Relaxed structures from a DFT study of an adlayer of atomic P on Mo/N-terminated β-Mo2N(001)

They can include metastable forms and reference structures, such as a clean host or a free molecule. Learned potentials proposed many of the starting structures, and made any amorphous part.

A slab (Mo72N36P), relaxed in rev-vdW-DF2 with the first 72 atoms held:
109
Lattice="12.0037 0 0 -3.0009 9.0027 0 0 0 27.5" pbc="T T F"
Mo 1.511 1.5 6
Mo 7.512 1.5 6
Mo -1.49 4.501 6
Mo 4.511 4.501 6
Mo 1.51 7.502 6
Mo 7.512 7.502 6
N 0.01 0 6.094
N 6.012 0 6.094
N 3.011 3.001 6.094
N 9.013 3.001 6.094
N 0.01 6.002 6.094
N 6.012 6.002 6.094
Mo 4.511 1.5 6.189
Mo 10.513 1.5 6.189
Mo 1.511 4.501 6.189
Mo 7.512 4.501 6.189
Mo -1.49 7.502 6.189
Mo 4.511 7.502 6.189
Mo 3.011 0 7.997
Mo 9.013 0 7.997
Mo 0.01 3.001 7.997
Mo 6.012 3.001 7.997
Mo 3.011 6.002 7.997
Mo 9.013 6.002 7.997
N 1.511 1.5 8.091
N 7.512 1.5 8.091
N -1.49 4.501 8.091
N 4.511 4.501 8.091
N 1.51 7.502 8.091
N 7.512 7.502 8.091
Mo 0.01 0 8.185
Mo 6.012 0 8.185
Mo 3.011 3.001 8.185
Mo 9.013 3.001 8.185
Mo 0.01 6.002 8.185
Mo 6.012 6.002 8.185
Mo 4.511 1.5 9.993
Mo 10.513 1.5 9.993
Mo 1.511 4.501 9.993
Mo 7.512 4.501 9.993
Mo -1.49 7.502 9.993
Mo 4.511 7.502 9.993
N 3.011 0 10.088
N 9.013 0 10.088
N 0.01 3.001 10.088
N 6.012 3.001 10.088
N 3.011 6.002 10.088
N 9.013 6.002 10.088
Mo 1.511 1.5 10.182
Mo 7.512 1.5 10.182
Mo -1.49 4.501 10.182
Mo 4.511 4.501 10.182
Mo 1.51 7.502 10.182
Mo 7.512 7.502 10.182
Mo 0.01 0 11.99
Mo 6.012 0 11.99
Mo 3.011 3.001 11.99
Mo 9.013 3.001 11.99
Mo 0.01 6.002 11.99
Mo 6.012 6.002 11.99
N 4.511 1.5 12.084
N 10.513 1.5 12.084
N 1.511 4.501 12.084
N 7.512 4.501 12.084
N -1.49 7.502 12.084
N 4.511 7.502 12.084
Mo 3.011 0 12.179
Mo 9.013 0 12.179
Mo 0.01 3.001 12.179
Mo 6.012 3.001 12.179
Mo 3.011 6.002 12.179
Mo 9.013 6.002 12.179
N 0.012 0.004 14.059
N 3.004 3.007 14.061
N 9.012 2.997 14.059
N -0.001 6.018 14.056
N 6.025 5.986 14.055
N 3.019 8.997 14.061
Mo 1.521 1.506 14.163
Mo 4.512 1.501 14.213
Mo 7.502 1.496 14.162
Mo -1.501 4.51 14.158
Mo 1.504 4.52 14.249
Mo 4.514 4.48 14.157
Mo 1.509 7.524 14.158
Mo 4.518 7.483 14.249
Mo 7.525 7.492 14.158
Mo 10.514 1.501 14.269
Mo 7.556 4.535 14.252
Mo -1.533 7.469 14.252
Mo 0.014 3.015 15.983
Mo 0.008 5.976 16.049
Mo 3.013 6.003 15.982
Mo 6.013 6.028 16.049
Mo 9.014 6.002 15.989
Mo 6.009 8.989 15.982
Mo 3.07 0.067 16.051
Mo 5.946 0.059 16.089
Mo 3.075 2.939 16.089
Mo 5.954 2.934 16.051
Mo 9.033 3.012 16.055
Mo 8.991 8.992 16.056
N 1.444 1.514 16.297
N 7.579 1.485 16.295
N -1.5 4.513 16.346
N 4.514 4.552 16.294
N 1.507 7.45 16.296
N 7.522 7.489 16.346
P 4.512 1.501 17.536

A slab (Mo72N36P), relaxed in rev-vdW-DF2 with the first 72 atoms held:
109
Lattice="12.0037 0 0 -3.0009 9.0027 0 0 0 27.5" pbc="T T F"
Mo 1.511 1.5 6
Mo 7.512 1.5 6
Mo -1.49 4.501 6
Mo 4.511 4.501 6
Mo 1.51 7.502 6
Mo 7.512 7.502 6
N 0.01 0 6.094
N 6.012 0 6.094
N 3.011 3.001 6.094
N 9.013 3.001 6.094
N 0.01 6.002 6.094
N 6.012 6.002 6.094
Mo 4.511 1.5 6.189
Mo 10.513 1.5 6.189
Mo 1.511 4.501 6.189
Mo 7.512 4.501 6.189
Mo -1.49 7.502 6.189
Mo 4.511 7.502 6.189
Mo 3.011 0 7.997
Mo 9.013 0 7.997
Mo 0.01 3.001 7.997
Mo 6.012 3.001 7.997
Mo 3.011 6.002 7.997
Mo 9.013 6.002 7.997
N 1.511 1.5 8.091
N 7.512 1.5 8.091
N -1.49 4.501 8.091
N 4.511 4.501 8.091
N 1.51 7.502 8.091
N 7.512 7.502 8.091
Mo 0.01 0 8.185
Mo 6.012 0 8.185
Mo 3.011 3.001 8.185
Mo 9.013 3.001 8.185
Mo 0.01 6.002 8.185
Mo 6.012 6.002 8.185
Mo 4.511 1.5 9.993
Mo 10.513 1.5 9.993
Mo 1.511 4.501 9.993
Mo 7.512 4.501 9.993
Mo -1.49 7.502 9.993
Mo 4.511 7.502 9.993
N 3.011 0 10.088
N 9.013 0 10.088
N 0.01 3.001 10.088
N 6.012 3.001 10.088
N 3.011 6.002 10.088
N 9.013 6.002 10.088
Mo 1.511 1.5 10.182
Mo 7.512 1.5 10.182
Mo -1.49 4.501 10.182
Mo 4.511 4.501 10.182
Mo 1.51 7.502 10.182
Mo 7.512 7.502 10.182
Mo 0.01 0 11.99
Mo 6.012 0 11.99
Mo 3.011 3.001 11.99
Mo 9.013 3.001 11.99
Mo 0.01 6.002 11.99
Mo 6.012 6.002 11.99
N 4.511 1.5 12.084
N 10.513 1.5 12.084
N 1.511 4.501 12.084
N 7.512 4.501 12.084
N -1.49 7.502 12.084
N 4.511 7.502 12.084
Mo 3.011 0 12.178
Mo 9.013 0 12.178
Mo 0.01 3.001 12.178
Mo 6.012 3.001 12.178
Mo 3.011 6.002 12.178
Mo 9.013 6.002 12.178
N 6.021 0.002 14.053
Mo 7.551 1.468 14.116
N 3.014 2.999 14.068
N 9.022 3.003 14.053
N 0.012 6.007 14.063
N 5.999 5.982 14.057
N 9.003 8.995 14.063
Mo 1.518 1.498 14.155
Mo -1.491 4.504 14.153
Mo 4.533 4.482 14.195
Mo 1.506 7.508 14.168
Mo 7.487 7.501 14.157
Mo 4.486 1.49 14.264
Mo 10.5 1.486 14.263
Mo 1.522 4.502 14.264
Mo 7.527 4.527 14.254
Mo -1.49 7.508 14.265
Mo 4.524 7.514 14.27
Mo 9.008 0.006 15.99
Mo -0.005 3.007 15.967
Mo 5.993 2.956 16.004
Mo 8.991 3.022 16.044
Mo 2.96 6.049 16
Mo 9.016 6.003 15.969
Mo -0.001 9 15.98
Mo 3.012 8.991 16.046
Mo 0.013 0.018 16.06
Mo 2.924 2.935 16.108
Mo 0.016 5.98 16.056
Mo 6.082 6.06 16.068
N 7.523 1.486 16.294
N -1.498 4.5 16.328
N 1.471 7.536 16.347
N 7.556 7.537 16.339
N 1.468 1.487 16.36
N 4.501 4.652 16.372
P 4.557 3.578 17.854

A slab (Mo72N36P4), relaxed in rev-vdW-DF2 with the first 72 atoms held:
112
Lattice="12.0037 0 0 -3.0009 9.0027 0 0 0 27.5" pbc="T T F"
Mo 1.511 1.5 6
Mo 7.512 1.5 6
Mo -1.49 4.501 6
Mo 4.511 4.501 6
Mo 1.51 7.502 6
Mo 7.512 7.502 6
N 0.01 0 6.094
N 6.012 0 6.094
N 3.011 3.001 6.094
N 9.013 3.001 6.094
N 0.01 6.002 6.094
N 6.012 6.002 6.094
Mo 4.511 1.5 6.189
Mo 10.513 1.5 6.189
Mo 1.511 4.501 6.189
Mo 7.512 4.501 6.189
Mo -1.49 7.502 6.189
Mo 4.511 7.502 6.189
Mo 3.011 0 7.997
Mo 9.013 0 7.997
Mo 0.01 3.001 7.997
Mo 6.012 3.001 7.997
Mo 3.011 6.002 7.997
Mo 9.013 6.002 7.997
N 1.511 1.5 8.091
N 7.512 1.5 8.091
N -1.49 4.501 8.091
N 4.511 4.501 8.091
N 1.51 7.502 8.091
N 7.512 7.502 8.091
Mo 0.01 0 8.185
Mo 6.012 0 8.185
Mo 3.011 3.001 8.185
Mo 9.013 3.001 8.185
Mo 0.01 6.002 8.185
Mo 6.012 6.002 8.185
Mo 4.511 1.5 9.993
Mo 10.513 1.5 9.993
Mo 1.511 4.501 9.993
Mo 7.512 4.501 9.993
Mo -1.49 7.502 9.993
Mo 4.511 7.502 9.993
N 3.011 0 10.088
N 9.013 0 10.088
N 0.01 3.001 10.088
N 6.012 3.001 10.088
N 3.011 6.002 10.088
N 9.013 6.002 10.088
Mo 1.511 1.5 10.182
Mo 7.512 1.5 10.182
Mo -1.49 4.501 10.182
Mo 4.511 4.501 10.182
Mo 1.51 7.502 10.182
Mo 7.512 7.502 10.182
Mo 0.01 0 11.99
Mo 6.012 0 11.99
Mo 3.011 3.001 11.99
Mo 9.013 3.001 11.99
Mo 0.01 6.002 11.99
Mo 6.012 6.002 11.99
N 4.511 1.5 12.084
N 10.513 1.5 12.084
N 1.511 4.501 12.084
N 7.512 4.501 12.084
N -1.49 7.502 12.084
N 4.511 7.502 12.084
Mo 3.011 0 12.178
Mo 9.013 0 12.178
Mo 0.01 3.001 12.178
Mo 6.012 3.001 12.178
Mo 3.011 6.002 12.178
Mo 9.013 6.002 12.178
N 6.007 0.005 14.07
N 3.004 3.008 14.062
N 9.02 2.994 14.06
N 0.016 6.005 14.056
N 6.017 5.997 14.071
Mo 1.481 7.541 14.149
Mo 7.542 7.466 14.143
N -2.996 9 14.054
Mo 1.505 1.495 14.172
Mo 4.515 1.504 14.171
Mo 7.475 1.519 14.157
Mo 10.582 1.566 14.209
Mo 1.442 4.436 14.209
Mo -1.485 4.506 14.172
Mo 4.549 4.484 14.162
Mo 7.51 4.497 14.171
Mo -1.49 7.502 14.192
Mo 4.512 7.502 14.179
Mo 0.011 3.001 15.982
Mo 3.099 6.1 16.014
Mo 5.922 8.903 16.013
Mo 3.09 2.886 16.082
Mo 6.013 3 16.132
Mo 8.936 3.115 16.081
Mo 5.96 6.008 16.124
Mo 9.011 6.018 16.144
Mo -0.114 6.062 16.083
Mo -2.867 8.943 16.081
Mo 0.012 8.986 16.145
Mo 3.058 8.99 16.123
N 1.503 7.439 16.235
N 7.518 7.563 16.228
N 7.582 1.506 16.252
N 1.464 1.559 16.306
N -1.443 4.443 16.306
N 4.44 4.493 16.257
P 4.54 1.471 17.484
P 7.486 4.53 17.484
P -1.492 7.502 17.546
P 4.513 7.502 17.524

A slab (Mo72N36P4), relaxed in rev-vdW-DF2 with the first 72 atoms held:
112
Lattice="12.0037 0 0 -3.0009 9.0027 0 0 0 27.5" pbc="T T F"
Mo 1.511 1.5 6
Mo 7.512 1.5 6
Mo -1.49 4.501 6
Mo 4.511 4.501 6
Mo 1.51 7.502 6
Mo 7.512 7.502 6
N 0.01 0 6.094
N 6.012 0 6.094
N 3.011 3.001 6.094
N 9.013 3.001 6.094
N 0.01 6.002 6.094
N 6.012 6.002 6.094
Mo 4.511 1.5 6.189
Mo 10.513 1.5 6.189
Mo 1.511 4.501 6.189
Mo 7.512 4.501 6.189
Mo -1.49 7.502 6.189
Mo 4.511 7.502 6.189
Mo 3.011 0 7.997
Mo 9.013 0 7.997
Mo 0.01 3.001 7.997
Mo 6.012 3.001 7.997
Mo 3.011 6.002 7.997
Mo 9.013 6.002 7.997
N 1.511 1.5 8.091
N 7.512 1.5 8.091
N -1.49 4.501 8.091
N 4.511 4.501 8.091
N 1.51 7.502 8.091
N 7.512 7.502 8.091
Mo 0.01 0 8.185
Mo 6.012 0 8.185
Mo 3.011 3.001 8.185
Mo 9.013 3.001 8.185
Mo 0.01 6.002 8.185
Mo 6.012 6.002 8.185
Mo 4.511 1.5 9.993
Mo 10.513 1.5 9.993
Mo 1.511 4.501 9.993
Mo 7.512 4.501 9.993
Mo -1.49 7.502 9.993
Mo 4.511 7.502 9.993
N 3.011 0 10.088
N 9.013 0 10.088
N 0.01 3.001 10.088
N 6.012 3.001 10.088
N 3.011 6.002 10.088
N 9.013 6.002 10.088
Mo 1.511 1.5 10.182
Mo 7.512 1.5 10.182
Mo -1.49 4.501 10.182
Mo 4.511 4.501 10.182
Mo 1.51 7.502 10.182
Mo 7.512 7.502 10.182
Mo 0.01 0 11.99
Mo 6.012 0 11.99
Mo 3.011 3.001 11.99
Mo 9.013 3.001 11.99
Mo 0.01 6.002 11.99
Mo 6.012 6.002 11.99
N 4.511 1.5 12.084
N 10.513 1.5 12.084
N 1.511 4.501 12.084
N 7.512 4.501 12.084
N -1.49 7.502 12.084
N 4.511 7.502 12.084
Mo 3.011 0 12.178
Mo 9.013 0 12.178
Mo 0.01 3.001 12.178
Mo 6.012 3.001 12.178
Mo 3.011 6.002 12.178
Mo 9.013 6.002 12.178
N 0.01 0 14.073
N 6.012 0.001 14.072
N 3.006 3.001 14.056
N 9.008 3.001 14.056
N 0.015 6.003 14.057
N 6.017 6.003 14.057
Mo 1.487 1.516 14.157
Mo 7.488 1.516 14.159
Mo 4.57 1.563 14.185
Mo 10.572 1.562 14.185
Mo -1.491 4.501 14.159
Mo 1.511 4.503 14.18
Mo 4.511 4.501 14.159
Mo 7.512 4.501 14.18
Mo -1.548 7.441 14.185
Mo 4.453 7.441 14.185
Mo 1.536 7.487 14.162
Mo 7.538 7.487 14.164
Mo -0.06 2.937 16.044
Mo 5.942 2.937 16.044
Mo 3.082 6.064 16.045
Mo 9.084 6.064 16.045
Mo 3.01 0.001 16.133
Mo 9.012 0.001 16.135
Mo 3.106 2.93 16.079
Mo 9.108 2.929 16.078
Mo -0.085 6.074 16.079
Mo 5.918 6.076 16.08
Mo -2.996 9 16.124
Mo 3.007 9.001 16.124
N 1.502 1.563 16.253
N 7.504 1.564 16.255
N -1.49 4.501 16.283
N 4.513 4.502 16.284
N 1.518 7.437 16.259
N 7.52 7.437 16.262
P 4.498 1.464 17.509
P 10.501 1.464 17.51
P -1.477 7.541 17.509
P 4.524 7.541 17.509

A slab (Mo72N36P4), relaxed in rev-vdW-DF2 with the first 72 atoms held:
112
Lattice="12.0037 0 0 -3.0009 9.0027 0 0 0 27.5" pbc="T T F"
Mo 1.511 1.5 6
Mo 7.512 1.5 6
Mo -1.49 4.501 6
Mo 4.511 4.501 6
Mo 1.51 7.502 6
Mo 7.512 7.502 6
N 0.01 0 6.094
N 6.012 0 6.094
N 3.011 3.001 6.094
N 9.013 3.001 6.094
N 0.01 6.002 6.094
N 6.012 6.002 6.094
Mo 4.511 1.5 6.189
Mo 10.513 1.5 6.189
Mo 1.511 4.501 6.189
Mo 7.512 4.501 6.189
Mo -1.49 7.502 6.189
Mo 4.511 7.502 6.189
Mo 3.011 0 7.997
Mo 9.013 0 7.997
Mo 0.01 3.001 7.997
Mo 6.012 3.001 7.997
Mo 3.011 6.002 7.997
Mo 9.013 6.002 7.997
N 1.511 1.5 8.091
N 7.512 1.5 8.091
N -1.49 4.501 8.091
N 4.511 4.501 8.091
N 1.51 7.502 8.091
N 7.512 7.502 8.091
Mo 0.01 0 8.185
Mo 6.012 0 8.185
Mo 3.011 3.001 8.185
Mo 9.013 3.001 8.185
Mo 0.01 6.002 8.185
Mo 6.012 6.002 8.185
Mo 4.511 1.5 9.993
Mo 10.513 1.5 9.993
Mo 1.511 4.501 9.993
Mo 7.512 4.501 9.993
Mo -1.49 7.502 9.993
Mo 4.511 7.502 9.993
N 3.011 0 10.088
N 9.013 0 10.088
N 0.01 3.001 10.088
N 6.012 3.001 10.088
N 3.011 6.002 10.088
N 9.013 6.002 10.088
Mo 1.511 1.5 10.182
Mo 7.512 1.5 10.182
Mo -1.49 4.501 10.182
Mo 4.511 4.501 10.182
Mo 1.51 7.502 10.182
Mo 7.512 7.502 10.182
Mo 0.01 0 11.99
Mo 6.012 0 11.99
Mo 3.011 3.001 11.99
Mo 9.013 3.001 11.99
Mo 0.01 6.002 11.99
Mo 6.012 6.002 11.99
N 4.511 1.5 12.084
N 10.513 1.5 12.084
N 1.511 4.501 12.084
N 7.512 4.501 12.084
N -1.49 7.502 12.084
N 4.511 7.502 12.084
Mo 3.011 0 12.178
Mo 9.013 0 12.178
Mo 0.01 3.001 12.178
Mo 6.012 3.001 12.178
Mo 3.011 6.002 12.178
Mo 9.013 6.002 12.178
N 6.003 0.011 14.079
Mo 7.512 1.501 14.052
N 2.998 3.016 14.053
N 9.023 2.988 14.078
N 0.01 6.001 14.055
N 6.013 6.002 14.085
N -2.976 8.988 14.053
Mo 1.511 1.5 14.161
Mo 4.459 1.459 14.185
Mo 10.567 1.542 14.186
Mo 1.514 4.517 14.213
Mo 4.475 4.536 14.16
Mo 10.493 4.475 14.192
Mo 7.57 4.552 14.166
Mo -1.493 7.486 14.214
Mo 1.532 7.527 14.191
Mo 4.456 7.451 14.166
Mo 7.55 7.469 14.158
Mo 8.958 5.925 16.05
Mo 0.009 6.001 16.032
Mo 9.011 0.028 16.098
Mo 3.071 0.076 16.054
Mo 11.916 0.076 16.078
N 7.513 1.499 16.103
Mo -0.049 2.921 16.055
Mo 3.11 2.921 16.079
Mo 6.014 2.972 16.1
Mo 9.095 3.075 16.128
Mo 6.011 5.998 16.136
Mo 3.066 6.076 16.05
Mo 2.93 8.925 16.128
N 1.511 1.499 16.279
N 4.437 4.527 16.258
N 1.424 7.446 16.349
N 7.586 7.473 16.254
N -1.403 4.555 16.35
P 4.558 1.517 17.512
P 10.469 1.48 17.512
P 7.474 4.457 17.458
P 4.552 7.544 17.458

A slab (Mo72N36P6), relaxed in rev-vdW-DF2 with the first 72 atoms held:
114
Lattice="12.0037 0 0 -3.0009 9.0027 0 0 0 27.5" pbc="T T F"
Mo 1.511 1.5 6
Mo 7.512 1.5 6
Mo -1.49 4.501 6
Mo 4.511 4.501 6
Mo 1.51 7.502 6
Mo 7.512 7.502 6
N 0.01 0 6.094
N 6.012 0 6.094
N 3.011 3.001 6.094
N 9.013 3.001 6.094
N 0.01 6.002 6.094
N 6.012 6.002 6.094
Mo 4.511 1.5 6.189
Mo 10.513 1.5 6.189
Mo 1.511 4.501 6.189
Mo 7.512 4.501 6.189
Mo -1.49 7.502 6.189
Mo 4.511 7.502 6.189
Mo 3.011 0 7.997
Mo 9.013 0 7.997
Mo 0.01 3.001 7.997
Mo 6.012 3.001 7.997
Mo 3.011 6.002 7.997
Mo 9.013 6.002 7.997
N 1.511 1.5 8.091
N 7.512 1.5 8.091
N -1.49 4.501 8.091
N 4.511 4.501 8.091
N 1.51 7.502 8.091
N 7.512 7.502 8.091
Mo 0.01 0 8.185
Mo 6.012 0 8.185
Mo 3.011 3.001 8.185
Mo 9.013 3.001 8.185
Mo 0.01 6.002 8.185
Mo 6.012 6.002 8.185
Mo 4.511 1.5 9.993
Mo 10.513 1.5 9.993
Mo 1.511 4.501 9.993
Mo 7.512 4.501 9.993
Mo -1.49 7.502 9.993
Mo 4.511 7.502 9.993
N 3.011 0 10.088
N 9.013 0 10.088
N 0.01 3.001 10.088
N 6.012 3.001 10.088
N 3.011 6.002 10.088
N 9.013 6.002 10.088
Mo 1.511 1.5 10.182
Mo 7.512 1.5 10.182
Mo -1.49 4.501 10.182
Mo 4.511 4.501 10.182
Mo 1.51 7.502 10.182
Mo 7.512 7.502 10.182
Mo 0.01 0 11.99
Mo 6.012 0 11.99
Mo 3.011 3.001 11.99
Mo 9.013 3.001 11.99
Mo 0.01 6.002 11.99
Mo 6.012 6.002 11.99
N 4.511 1.5 12.084
N 10.513 1.5 12.084
N 1.511 4.501 12.084
N 7.512 4.501 12.084
N -1.49 7.502 12.084
N 4.511 7.502 12.084
Mo 3.011 0 12.179
Mo 9.013 0 12.179
Mo 0.01 3.001 12.179
Mo 6.012 3.001 12.179
Mo 3.011 6.002 12.179
Mo 9.013 6.002 12.179
N 0.01 0 14.078
N 6.012 0 14.079
Mo 4.512 1.5 14.149
Mo 10.513 1.5 14.15
N 3.011 3.001 14.078
N 9.012 3.001 14.078
Mo 1.51 4.501 14.149
Mo 7.513 4.502 14.15
N 0.01 6.002 14.078
N 6.012 6.002 14.079
Mo -1.49 7.502 14.15
Mo 4.511 7.502 14.149
Mo 1.51 1.501 14.166
Mo 7.512 1.501 14.168
Mo -1.491 4.501 14.166
Mo 4.511 4.502 14.168
Mo 1.51 7.502 14.167
Mo 7.512 7.503 14.169
Mo 3.01 0.001 16.116
Mo 6.012 -0.001 16.124
Mo 9.012 0 16.116
Mo 0.01 3.001 16.115
Mo 3.012 3.001 16.122
Mo 6.012 3.001 16.116
Mo 9.011 2.999 16.123
Mo 0.01 6.002 16.123
Mo 3.011 6.002 16.116
Mo 6.012 6.002 16.124
Mo 9.014 6.001 16.116
Mo -2.992 9 16.123
N 1.51 1.5 16.252
N 7.511 1.5 16.254
N -1.491 4.501 16.252
N 4.512 4.501 16.253
N 1.51 7.502 16.253
N 7.512 7.502 16.255
P 4.512 1.5 17.468
P 10.513 1.501 17.468
P 1.51 4.502 17.467
P 7.512 4.501 17.469
P -1.49 7.502 17.468
P 4.511 7.502 17.469

A slab (Mo72N36P6), relaxed in rev-vdW-DF2 with the first 72 atoms held:
114
Lattice="12.0037 0 0 -3.0009 9.0027 0 0 0 27.5" pbc="T T F"
Mo 1.511 1.5 6
Mo 7.512 1.5 6
Mo -1.49 4.501 6
Mo 4.511 4.501 6
Mo 1.51 7.502 6
Mo 7.512 7.502 6
N 0.01 0 6.094
N 6.012 0 6.094
N 3.011 3.001 6.094
N 9.013 3.001 6.094
N 0.01 6.002 6.094
N 6.012 6.002 6.094
Mo 4.511 1.5 6.189
Mo 10.513 1.5 6.189
Mo 1.511 4.501 6.189
Mo 7.512 4.501 6.189
Mo -1.49 7.502 6.189
Mo 4.511 7.502 6.189
Mo 3.011 0 7.997
Mo 9.013 0 7.997
Mo 0.01 3.001 7.997
Mo 6.012 3.001 7.997
Mo 3.011 6.002 7.997
Mo 9.013 6.002 7.997
N 1.511 1.5 8.091
N 7.512 1.5 8.091
N -1.49 4.501 8.091
N 4.511 4.501 8.091
N 1.51 7.502 8.091
N 7.512 7.502 8.091
Mo 0.01 0 8.185
Mo 6.012 0 8.185
Mo 3.011 3.001 8.185
Mo 9.013 3.001 8.185
Mo 0.01 6.002 8.185
Mo 6.012 6.002 8.185
Mo 4.511 1.5 9.993
Mo 10.513 1.5 9.993
Mo 1.511 4.501 9.993
Mo 7.512 4.501 9.993
Mo -1.49 7.502 9.993
Mo 4.511 7.502 9.993
N 3.011 0 10.088
N 9.013 0 10.088
N 0.01 3.001 10.088
N 6.012 3.001 10.088
N 3.011 6.002 10.088
N 9.013 6.002 10.088
Mo 1.511 1.5 10.182
Mo 7.512 1.5 10.182
Mo -1.49 4.501 10.182
Mo 4.511 4.501 10.182
Mo 1.51 7.502 10.182
Mo 7.512 7.502 10.182
Mo 0.01 0 11.99
Mo 6.012 0 11.99
Mo 3.011 3.001 11.99
Mo 9.013 3.001 11.99
Mo 0.01 6.002 11.99
Mo 6.012 6.002 11.99
N 4.511 1.5 12.084
N 10.513 1.5 12.084
N 1.511 4.501 12.084
N 7.512 4.501 12.084
N -1.49 7.502 12.084
N 4.511 7.502 12.084
Mo 3.011 0 12.178
Mo 9.013 0 12.178
Mo 0.01 3.001 12.178
Mo 6.012 3.001 12.178
Mo 3.011 6.002 12.178
Mo 9.013 6.002 12.178
N 0.011 -0.001 14.078
N 6.012 -0.001 14.078
Mo 4.512 1.5 14.149
Mo 10.514 1.5 14.149
N 3.012 3 14.078
N 9.014 3 14.078
Mo 1.512 4.501 14.149
Mo 7.514 4.501 14.149
N 0.011 6.001 14.078
N 6.013 6.001 14.078
Mo -1.489 7.502 14.15
Mo 4.512 7.501 14.149
Mo 1.511 1.5 14.168
Mo 7.513 1.5 14.167
Mo -1.491 4.502 14.168
Mo 4.511 4.502 14.168
Mo 1.511 7.502 14.167
Mo 7.512 7.503 14.168
Mo 3.012 0 16.116
Mo 6.009 -0.001 16.123
Mo 9.014 0.001 16.116
Mo 0.01 3 16.115
Mo 3.01 2.999 16.123
Mo 6.012 3 16.116
Mo 9.013 3 16.123
Mo 0.01 6 16.123
Mo 3.008 5.999 16.116
Mo 6.014 5.999 16.123
Mo 9.012 6 16.116
Mo -2.992 9.001 16.123
N 1.509 1.499 16.253
N 7.512 1.498 16.253
N -1.491 4.5 16.253
N 4.51 4.501 16.253
N 1.509 7.5 16.253
N 7.512 7.501 16.253
P 4.511 1.5 17.468
P 10.514 1.5 17.471
P 1.51 4.5 17.472
P 7.513 4.501 17.468
P -1.49 7.502 17.468
P 4.511 7.502 17.464

A slab (Mo72N36P10), relaxed in rev-vdW-DF2 with the first 72 atoms held:
118
Lattice="12.0037 0 0 -3.0009 9.0027 0 0 0 27.5" pbc="T T F"
Mo 1.511 1.5 6
Mo 7.512 1.5 6
Mo -1.49 4.501 6
Mo 4.511 4.501 6
Mo 1.51 7.502 6
Mo 7.512 7.502 6
N 0.01 0 6.094
N 6.012 0 6.094
N 3.011 3.001 6.094
N 9.013 3.001 6.094
N 0.01 6.002 6.094
N 6.012 6.002 6.094
Mo 4.511 1.5 6.189
Mo 10.513 1.5 6.189
Mo 1.511 4.501 6.189
Mo 7.512 4.501 6.189
Mo -1.49 7.502 6.189
Mo 4.511 7.502 6.189
Mo 3.011 0 7.997
Mo 9.013 0 7.997
Mo 0.01 3.001 7.997
Mo 6.012 3.001 7.997
Mo 3.011 6.002 7.997
Mo 9.013 6.002 7.997
N 1.511 1.5 8.091
N 7.512 1.5 8.091
N -1.49 4.501 8.091
N 4.511 4.501 8.091
N 1.51 7.502 8.091
N 7.512 7.502 8.091
Mo 0.01 0 8.185
Mo 6.012 0 8.185
Mo 3.011 3.001 8.185
Mo 9.013 3.001 8.185
Mo 0.01 6.002 8.185
Mo 6.012 6.002 8.185
Mo 4.511 1.5 9.993
Mo 10.513 1.5 9.993
Mo 1.511 4.501 9.993
Mo 7.512 4.501 9.993
Mo -1.49 7.502 9.993
Mo 4.511 7.502 9.993
N 3.011 0 10.088
N 9.013 0 10.088
N 0.01 3.001 10.088
N 6.012 3.001 10.088
N 3.011 6.002 10.088
N 9.013 6.002 10.088
Mo 1.511 1.5 10.182
Mo 7.512 1.5 10.182
Mo -1.49 4.501 10.182
Mo 4.511 4.501 10.182
Mo 1.51 7.502 10.182
Mo 7.512 7.502 10.182
Mo 0.01 0 11.99
Mo 6.012 0 11.99
Mo 3.011 3.001 11.99
Mo 9.013 3.001 11.99
Mo 0.01 6.002 11.99
Mo 6.012 6.002 11.99
N 4.511 1.5 12.084
N 10.513 1.5 12.084
N 1.511 4.501 12.084
N 7.512 4.501 12.084
N -1.49 7.502 12.084
N 4.511 7.502 12.084
Mo 3.011 0 12.178
Mo 9.013 0 12.178
Mo 0.01 3.001 12.178
Mo 6.012 3.001 12.178
Mo 3.011 6.002 12.178
Mo 9.013 6.002 12.178
Mo 1.515 1.495 13.926
Mo 7.517 1.495 13.926
Mo -1.495 4.507 13.926
Mo 4.507 4.507 13.926
N 0.014 6.012 14.06
N 6.015 6.012 14.06
N -2.995 8.993 14.06
N 3.007 8.993 14.06
Mo 4.452 1.516 14.171
Mo 10.454 1.516 14.171
N 3.011 3.001 14.158
N 9.013 3.001 14.158
Mo 1.57 4.486 14.171
Mo 7.572 4.486 14.171
Mo -1.491 7.502 14.218
Mo 1.51 7.503 14.178
Mo 4.511 7.502 14.219
Mo 7.512 7.502 14.178
N 1.509 1.564 15.949
N 7.512 1.564 15.95
Mo 0.01 3.001 15.928
Mo 6.011 3.001 15.929
N 4.512 4.438 15.949
N 10.515 4.438 15.949
Mo 3.002 0.172 16.142
Mo 9.006 0.174 16.143
Mo 3.018 5.829 16.143
Mo 9.022 5.83 16.142
Mo 0.113 6.042 16.09
Mo 6.116 6.04 16.09
Mo 2.906 8.965 16.09
Mo 8.91 8.963 16.09
N 1.51 7.503 16.297
N 7.513 7.503 16.297
Mo 3.011 3.001 16.506
Mo 9.014 3.001 16.505
P -1.49 7.503 17.208
P 4.511 7.503 17.202
P 4.81 1.519 17.629
P 10.813 1.519 17.629
P 1.211 4.483 17.628
P 7.214 4.483 17.628
P 2.858 1.324 18.42
P 8.862 1.325 18.42
P 3.162 4.677 18.42
P 9.166 4.678 18.419
